Relaxed point defects in Sb2S3 (Pnma)

Each is one defect in a periodic cell, named by the atoms that it adds and removes. Nearby atoms may have rearranged, and its site needn't be the most stable one. Unless it was free, the lattice is the bulk crystal's, which may come from another functional.

One S vacancy (S35Sb24), relaxed in r2SCAN+rVV10:
59
Lattice="0 0 11.2144 11.4716 0 0 11.4716 11.5225 11.2144" pbc="T T T"
Sb 11.766 0.986 1.899
S 8.094 0.957 2.166
S 2.287 1.03 3.509
Sb 6.08 0.96 3.695
S 10.885 2.942 4.245
S 7.198 2.883 4.937
Sb 13.183 3.024 5.126
Sb 10.046 0.87 5.951
Sb 9.79 4.736 6.061
S 4.319 0.961 6.298
S 15.802 4.786 6.301
S 12.025 4.83 7.084
Sb 5.427 2.876 7.566
Sb 16.878 6.726 7.565
S 9.18 2.807 7.747
S 9.112 6.74 7.824
S 3.411 2.875 9.083
S 14.859 6.717 9.087
Sb 11.203 6.746 9.223
Sb 11.154 2.878 9.273
S 6.33 4.793 9.841
S 17.793 8.644 9.842
S 6.331 0.958 9.86
S 10.148 4.79 10.525
S 10.007 0.981 10.596
S 10.11 8.683 10.567
Sb 4.059 0.957 10.827
Sb 15.54 4.803 10.834
Sb 15.537 8.636 10.838
Sb 7.432 2.874 11.627
Sb 7.451 6.726 11.623
Sb 18.907 10.56 11.643
S 12.921 2.889 11.901
S 12.977 6.72 11.95
S 12.915 10.597 11.945
S 5.175 2.887 12.618
S 16.655 6.72 12.573
S 16.638 10.557 12.618
Sb 11.84 4.826 13.153
Sb 11.879 8.648 13.268
S 8.114 4.814 13.37
S 19.56 8.632 13.381
S 13.863 4.828 14.718
S 13.85 8.74 14.797
Sb 6.1 4.791 14.91
Sb 17.526 8.639 14.904
S 10.798 10.535 15.339
S 10.92 6.745 15.486
S 7.171 6.73 16.171
S 18.622 10.546 16.156
Sb 13.168 6.94 16.488
Sb 12.855 10.935 16.602
Sb 9.707 8.588 17.276
S 15.779 8.64 17.529
S 12.005 8.7 18.219
Sb 16.887 10.569 18.772
S 20.607 10.588 18.961
S 14.872 10.571 20.302
Sb 11.09 10.595 20.548
